Relaxed structures from a DFT study of the aqueous cleavage of the Si-Sn bond of SiH3-SnH3 (a cluster model of SiGeSn) by HF2⁻; 3 further explicit waters

They can include metastable forms and fragments. Learned potentials proposed many of the starting structures.

The reactants' complex (2 F, 13 H, 3 O, 1 Si and 1 Sn atoms, charge -1, singlet), relaxed in B3LYP-D4 in a continuum of water:
20
pbc="F F F"
Si 0.342 -0.341 -2.961
Sn -0.354 -1.97 -1.083
F -0.07 -0.011 3.478
F -1.788 1.289 2.723
O 1.27 1.851 -0.037
O 1.909 -0.256 1.712
O -1.543 1.773 0.114
H 0.086 -0.965 -4.286
H 1.789 -0.022 -2.868
H -0.435 0.921 -2.881
H 1.002 -2.438 -0.133
H -1.03 -3.408 -1.738
H -1.518 -1.283 -0.026
H -0.931 0.639 3.104
H 0.287 1.843 -0.024
H 1.523 1.113 0.561
H 1.724 -1.065 1.208
H 1.177 -0.201 2.375
H -1.774 0.935 -0.316
H -1.668 1.594 1.078

The products' complex (2 F, 13 H, 3 O, 1 Si and 1 Sn atoms, charge -1, singlet), relaxed in B3LYP-D4 in a continuum of water:
20
pbc="F F F"
Si 0.523 -1.651 1.852
Sn 0.664 -0.917 -2.398
F 1.058 -3.304 1.685
F -0.04 0.109 2.026
O 0.992 1.957 0.356
O -2.511 0.988 1.185
O -1.363 2.39 -1.015
H -0.86 -1.991 1.43
H 1.508 -1.172 0.849
H 0.866 -1.619 3.297
H 0.306 -0.746 -4.066
H 1.171 -2.523 -2.09
H 1.926 0.166 -1.986
H -0.482 2.278 -0.58
H 1.563 1.471 -0.26
H -2.227 1.499 0.397
H -1.671 0.626 1.534
H -0.732 -0.566 -1.478
H -1.363 1.73 -1.726
H 0.671 1.273 0.987

An intermediate (2 F, 13 H, 3 O, 1 Si and 1 Sn atoms, charge -1, singlet), relaxed in B3LYP-D4 in a continuum of water:
20
pbc="F F F"
Si -0.364 -0.534 1.827
Sn 2.054 2.081 2.374
F -1.386 -1.81 1.265
F 1.048 -2.002 -1.869
O 1.189 0.801 -1.657
O -1.539 0.758 -1.913
O -1.329 -1.899 -1.479
H 0.894 -1.097 1.294
H -1.046 0.55 1.093
H -0.659 -0.705 3.267
H 2.254 1.684 0.62
H 0.795 3.305 1.968
H 0.708 0.793 2.46
H 0.031 -1.992 -1.701
H 1.538 1.104 -0.791
H 1.311 -0.17 -1.659
H -0.565 0.891 -1.786
H -1.949 1.176 -1.141
H -1.459 -1.998 -0.512
H -1.526 -0.937 -1.659

An intermediate (2 F, 13 H, 3 O, 1 Si and 1 Sn atoms, charge -1, singlet), relaxed in B3LYP-D4 in a continuum of water:
20
pbc="F F F"
Si -1.41 0.658 2.024
Sn -0.18 -2.489 -0.975
F -1.873 -0.742 2.94
F -0.918 2.195 1.036
O 0.702 1.899 -0.822
O -0.569 0.642 -2.667
O 2.4 0.197 0.088
H -2.349 1.547 2.752
H -1.814 0.052 0.733
H 0.008 0.577 2.456
H 1.064 -2.065 0.276
H 0.624 -4.066 -1.299
H -1.246 -3.209 0.277
H 1.916 -0.659 0.166
H 0.023 2.052 -0.067
H 0.207 1.422 -1.586
H -0.099 0.631 -3.517
H -0.551 -0.297 -2.353
H 2.667 0.418 0.995
H 1.398 1.237 -0.458

An intermediate (2 F, 13 H, 3 O, 1 Si and 1 Sn atoms, charge -1, singlet), relaxed in B3LYP-D4 in a continuum of water:
20
pbc="F F F"
Si 0.138 0.917 -1.613
Sn -2.739 -0.268 -2.023
F 1.707 1.528 -1.342
F 2.49 -1.7 0.914
O 2.648 0.693 1.134
O 0.281 0.97 2.396
O -0.239 -1.574 1.481
H 0.421 -0.522 -1.473
H -0.57 1.586 -0.508
H -0.093 1.431 -2.974
H -4.184 0.643 -2.562
H -3.063 -1.648 -3.119
H -3.585 -1.019 -0.635
H 2.591 -0.676 0.993
H 2.492 1.074 0.245
H 1.816 0.905 1.643
H -0.025 0.074 2.111
H -0.279 1.592 1.906
H 0.693 -1.787 1.27
H -0.5 -2.22 2.155
